Relaxed crystal structures

LaAuBi (P63/mmc), relaxed in r2SCAN+rVV10:
{"group": "P6_3/mmc", "cell": {"a": 4.763, "c": 17.155}, "sites": [["La", "2a", 0, 0, 0], ["La", "2b", 0, 0, 0.25], ["Au", "4f", "1/3", "2/3", 0.1662], ["Bi", "4f", "1/3", "2/3", 0.6091]]}

RaBaBi (I4/mmm), relaxed in r2SCAN+rVV10:
{"group": "I4/mmm", "cell": {"a": 5.361, "c": 19.441}, "sites": [["Ba", "4c", 0, 0.5, 0], ["Ra", "4e", 0, 0, 0.3214], ["Bi", "4e", 0, 0, 0.1314]]}

SrPtBi (Pnma), relaxed in r2SCAN+rVV10:
{"group": "Pnma", "cell": {"a": 7.795, "b": 4.792, "c": 8.227}, "sites": [["Sr", "4c", 0.0114, 0.25, 0.6943], ["Pt", "4c", 0.3022, 0.25, 0.4124], ["Bi", "4c", 0.1796, 0.25, 0.0885]]}

RaBaBi (P4/nmm), relaxed in r2SCAN+rVV10:
{"group": "P4/nmm", "origin": 2, "cell": {"a": 5.311, "c": 9.872}, "sites": [["Ba", "2a", 0.75, 0.25, 0], ["Ra", "2c", 0.25, 0.25, 0.6426], ["Bi", "2c", 0.25, 0.25, 0.2641]]}

RaBaBi (Imm2), relaxed in r2SCAN+rVV10:
{"group": "Imm2", "cell": {"a": 5.326, "b": 5.415, "c": 19.386}, "sites": [["Ra", "2b", 0, 0.5, 0], ["Ba", "2b", 0, 0.5, 0.4991], ["Ra", "2a", 0, 0, 0.3193], ["Ba", "2a", 0, 0, 0.6785], ["Bi", "2a", 0, 0, 0.1328], ["Bi", "2a", 0, 0, 0.8643]]}

RaBaBi (I4/mmm), relaxed in r2SCAN:
{"group": "I4/mmm", "cell": {"a": 5.452, "c": 19.408}, "sites": [["Ra", "4c", 0, 0.5, 0], ["Ba", "4e", 0, 0, 0.3192], ["Bi", "4e", 0, 0, 0.1366]]}
